Relaxed structures: Pmn21 Ag3PS4(010) on P-421m BaSe3(100)

2 cells of Ag3PS4(010) on 3 of BaSe3(100), with [100] along [010]; the film is strained by −2.2% and −3.3% in the plane and +3.3% along its normal. The learned potential PET-MAD placed the film on the substrate, for up to three pairs of terminations. DFT then relaxed up to 6 Å on each side of the interface, with the rest of the substrate held and the rest of the film rigid, and the same atoms of each slab alone.

The interface (48 Ag, 21 Ba, 16 P, 64 S and 63 Se atoms), relaxed in r2SCAN+rVV10:
212
Lattice="0 7.3075 0 -12.6858 0 0 0 0 67.2" pbc="T T F"
Se -10.578 2.006 7.106
Se -6.35 2.006 7.106
Se -2.121 2.006 7.106
Se -11.907 3.45 8.405
Se -7.679 3.45 8.405
Se -3.45 3.45 8.405
Ba -12.663 0.088 8.808
Ba -8.434 0.088 8.808
Ba -4.206 0.088 8.808
Se -10.606 4.957 9.801
Se -6.377 4.957 9.801
Se -2.148 4.957 9.801
Se -10.513 1.46 10.887
Se -6.284 1.46 10.887
Se -2.055 1.46 10.887
Ba -12.669 3.712 12.202
Ba -8.441 3.712 12.202
Ba -4.212 3.712 12.202
Se -9.19 0.042 12.284
Se -4.962 0.042 12.284
Se -0.733 0.042 12.284
Se -10.513 5.91 13.628
Se -6.285 5.91 13.628
Se -2.056 5.91 13.628
Se -10.63 2.256 14.487
Se -6.401 2.256 14.487
Se -2.172 2.256 14.487
Ba -8.457 0 15.884
Ba -4.229 0 15.884
Ba 0 0 15.884
Se -11.961 3.654 15.884
Se -7.733 3.654 15.884
Se -3.504 3.654 15.884
Se -10.63 5.051 17.282
Se -6.401 5.051 17.282
Se -2.172 5.051 17.282
Se -10.513 1.397 18.14
Se -6.285 1.397 18.14
Se -2.056 1.397 18.14
Se -9.182 0 19.538
Se -4.953 0 19.538
Se -0.724 0 19.538
Ba -8.457 3.654 19.538
Ba -4.229 3.654 19.538
Ba 0 3.654 19.538
Se -10.513 5.91 20.936
Se -6.285 5.91 20.936
Se -2.056 5.91 20.936
Se -10.63 2.256 21.794
Se -6.401 2.256 21.794
Se -2.172 2.256 21.794
Ba -8.457 0 23.192
Ba -4.229 0 23.192
Ba 0 0 23.192
Se -11.961 3.654 23.192
Se -7.733 3.654 23.192
Se -3.504 3.654 23.192
Se -10.63 5.051 24.589
Se -6.401 5.051 24.589
Se -2.172 5.051 24.589
Se -10.513 1.397 25.448
Se -6.285 1.397 25.448
Se -2.056 1.397 25.448
Ba -0.028 3.661 26.825
Se -9.199 7.271 26.807
Se -4.927 7.298 26.792
Ba -8.427 3.626 26.88
Ba -4.21 3.622 26.854
Se -0.754 7.301 26.869
Se -10.564 5.904 28.224
Se -6.249 5.909 28.213
Se -2.076 5.907 28.298
Se -10.787 2.203 29.036
Se -6.239 2.252 29.098
Se -2.205 2.267 29.275
Ba -8.451 0.146 30.203
Se -7.847 3.61 30.258
Se -11.882 3.78 30.443
Ba -4.305 7.204 30.515
Ba -12.67 7.253 30.507
Se -3.594 3.704 30.584
Se -10.167 4.896 31.659
Se -6.738 5.204 31.686
Se -2.11 4.988 32.007
S -5.7 2.739 33.527
S -12.137 2.596 33.564
S -12.136 6.677 33.688
S -5.616 6.774 33.671
Ag -9.718 3.373 33.892
Ag -3.307 3.234 34.029
Ag -3.25 6.222 34.121
Ag -9.796 6.387 34.514
S -8.355 1.192 34.628
P -0.035 1.053 34.744
P -6.271 1.156 34.674
S -2.097 1.089 34.811
Ag -12.283 4.572 35.095
Ag -5.874 4.69 35.106
S -8.527 4.664 35.79
S -2.177 4.681 35.833
S -11.77 1.042 36.572
S -5.45 1.107 36.557
Ag -9.1 1.033 37.092
Ag -2.846 1.038 37.219
S -11.54 4.698 37.494
S -5.204 4.728 37.512
P -9.495 4.691 37.604
P -3.156 4.697 37.614
Ag -6.464 2.588 38.31
Ag -0.119 2.551 38.301
Ag -0.121 6.843 38.297
Ag -6.472 6.881 38.281
S -8.909 3.057 38.688
S -2.566 3.057 38.688
S -8.908 6.337 38.687
S -2.565 6.337 38.687
S -12.082 2.684 40.783
S -5.739 2.684 40.783
S -12.084 6.711 40.784
S -5.741 6.711 40.784
Ag -9.646 3.178 41.16
Ag -3.303 3.178 41.16
Ag -9.641 6.227 41.162
Ag -3.298 6.227 41.162
S -8.395 1.049 41.936
P -6.349 1.045 41.865
S -2.052 1.049 41.936
P -0.006 1.045 41.865
Ag -12.314 4.698 42.241
Ag -5.971 4.698 42.241
S -8.58 4.702 42.86
S -2.237 4.702 42.86
S -11.755 1.045 43.693
S -5.412 1.045 43.693
Ag -9.15 1.047 44.312
Ag -2.807 1.047 44.312
S -11.562 4.7 44.617
S -5.219 4.7 44.617
P -9.517 4.697 44.688
P -3.174 4.697 44.688
Ag -6.47 2.574 45.389
Ag -0.127 2.574 45.389
Ag -6.47 6.828 45.394
Ag -0.127 6.828 45.394
S -8.909 3.057 45.77
S -2.566 3.057 45.77
S -8.908 6.337 45.769
S -2.565 6.337 45.769
S -12.082 2.684 47.865
S -5.739 2.684 47.865
S -12.084 6.711 47.866
S -5.741 6.711 47.866
Ag -9.646 3.178 48.242
Ag -3.303 3.178 48.242
Ag -9.641 6.227 48.244
Ag -3.298 6.227 48.244
P -6.349 1.045 48.947
P -0.006 1.045 48.947
S -8.395 1.049 49.017
S -2.052 1.049 49.017
Ag -12.314 4.698 49.323
Ag -5.971 4.698 49.323
S -8.58 4.702 49.942
S -2.237 4.702 49.942
S -11.755 1.045 50.775
S -5.412 1.045 50.775
Ag -9.15 1.047 51.393
Ag -2.807 1.047 51.393
S -11.562 4.7 51.699
S -5.219 4.7 51.699
P -9.517 4.697 51.77
P -3.174 4.697 51.77
Ag -6.47 2.574 52.471
Ag -0.127 2.574 52.471
Ag -6.47 6.828 52.476
Ag -0.127 6.828 52.476
S -8.909 3.057 52.852
S -2.566 3.057 52.852
S -8.908 6.337 52.851
S -2.565 6.337 52.851
S -12.082 2.684 54.947
S -5.739 2.684 54.947
S -12.084 6.711 54.948
S -5.741 6.711 54.948
Ag -9.641 3.238 55.377
Ag -3.298 3.238 55.377
Ag -9.64 6.172 55.376
Ag -3.297 6.172 55.376
P -6.362 1.044 55.995
P -0.019 1.044 55.995
S -8.404 1.049 56.087
S -2.061 1.049 56.087
Ag -12.284 4.695 56.499
Ag -5.941 4.695 56.499
S -8.6 4.708 57.149
S -2.257 4.708 57.149
S -11.744 1.044 57.822
S -5.401 1.044 57.822
Ag -9.193 1.055 58.507
Ag -2.85 1.055 58.507
S -11.573 4.701 58.929
S -5.23 4.701 58.929
P -9.527 4.704 59.022
P -3.184 4.704 59.022
Ag -6.779 2.649 59.067
Ag -0.436 2.649 59.067
Ag -6.783 6.755 59.076
Ag -0.44 6.755 59.076
S -8.957 3.052 60.094
S -2.614 3.052 60.094
S -8.967 6.359 60.094
S -2.624 6.359 60.094

The strained slab of Pmn21 Ag3PS4(010) alone (48 Ag, 16 P and 64 S atoms), relaxed in r2SCAN+rVV10:
128
Lattice="0 7.3075 0 -12.6858 0 0 0 0 40.32" pbc="T T F"
S -12.156 2.704 6.891
S -5.813 2.704 6.891
S -12.153 6.695 6.89
S -5.81 6.695 6.89
Ag -9.961 3.096 7.894
Ag -3.618 3.096 7.894
Ag -9.959 6.299 7.898
Ag -3.616 6.299 7.898
P -6.363 1.045 7.967
P -0.02 1.045 7.967
S -8.418 1.044 8.067
S -2.075 1.044 8.067
Ag -12.37 4.7 8.449
Ag -6.027 4.7 8.449
S -8.564 4.695 9.158
S -2.221 4.695 9.158
S -11.78 1.045 9.841
S -5.437 1.045 9.841
Ag -9.125 1.042 10.503
Ag -2.782 1.042 10.503
S -11.573 4.697 10.879
S -5.23 4.697 10.879
P -9.529 4.695 10.978
P -3.186 4.695 10.978
Ag -6.462 2.52 11.617
Ag -0.119 2.52 11.617
Ag -6.461 6.877 11.616
Ag -0.118 6.877 11.616
S -8.913 3.055 12.031
S -2.57 3.055 12.031
S -8.913 6.335 12.03
S -2.57 6.335 12.03
S -12.087 2.682 14.126
S -5.744 2.682 14.126
S -12.089 6.709 14.127
S -5.746 6.709 14.127
Ag -9.651 3.176 14.503
Ag -3.308 3.176 14.503
Ag -9.646 6.225 14.505
Ag -3.303 6.225 14.505
P -6.354 1.043 15.208
P -0.011 1.043 15.208
S -8.399 1.047 15.278
S -2.057 1.047 15.278
Ag -12.319 4.696 15.584
Ag -5.976 4.696 15.584
S -8.585 4.7 16.203
S -2.242 4.7 16.203
S -11.759 1.043 17.036
S -5.417 1.043 17.036
Ag -9.154 1.044 17.654
Ag -2.811 1.044 17.654
S -11.566 4.698 17.96
P -9.522 4.695 18.031
S -5.223 4.698 17.96
P -3.179 4.695 18.031
Ag -6.474 2.572 18.732
Ag -0.132 2.572 18.732
Ag -6.475 6.826 18.737
Ag -0.132 6.826 18.737
S -8.913 3.055 19.113
S -2.57 3.055 19.113
S -8.913 6.335 19.112
S -2.57 6.335 19.112
S -12.087 2.682 21.208
S -5.744 2.682 21.208
S -12.089 6.709 21.209
S -5.746 6.709 21.209
Ag -9.651 3.176 21.585
Ag -3.308 3.176 21.585
Ag -9.646 6.225 21.587
Ag -3.303 6.225 21.587
P -6.354 1.043 22.29
P -0.011 1.043 22.29
S -8.399 1.047 22.36
S -2.057 1.047 22.36
Ag -12.319 4.696 22.666
Ag -5.976 4.696 22.666
S -8.585 4.7 23.285
S -2.242 4.7 23.285
S -11.759 1.043 24.118
S -5.417 1.043 24.118
Ag -9.154 1.044 24.736
Ag -2.811 1.044 24.736
S -11.566 4.698 25.041
S -5.223 4.698 25.041
P -9.522 4.695 25.113
P -3.179 4.695 25.113
Ag -6.474 2.572 25.814
Ag -0.132 2.572 25.814
Ag -6.475 6.826 25.819
Ag -0.132 6.826 25.819
S -8.913 3.055 26.195
S -2.57 3.055 26.195
S -8.913 6.335 26.194
S -2.57 6.335 26.194
S -12.087 2.682 28.29
S -5.744 2.682 28.29
S -12.089 6.709 28.291
S -5.746 6.709 28.291
Ag -9.646 3.236 28.72
Ag -3.303 3.236 28.72
Ag -9.645 6.17 28.719
Ag -3.302 6.17 28.719
P -6.366 1.042 29.338
P -0.023 1.042 29.338
S -8.409 1.046 29.43
S -2.066 1.046 29.43
Ag -12.289 4.693 29.842
Ag -5.946 4.693 29.842
S -8.605 4.706 30.492
S -2.262 4.706 30.492
S -11.749 1.042 31.165
S -5.406 1.042 31.165
Ag -9.198 1.053 31.85
Ag -2.855 1.053 31.85
S -11.577 4.699 32.272
S -5.234 4.699 32.272
Ag -6.783 2.647 32.41
Ag -0.44 2.647 32.41
P -9.531 4.702 32.365
P -3.188 4.702 32.365
Ag -6.788 6.753 32.419
Ag -0.445 6.753 32.419
S -8.962 3.05 33.437
S -2.619 3.05 33.437
S -8.972 6.356 33.437
S -2.629 6.356 33.437
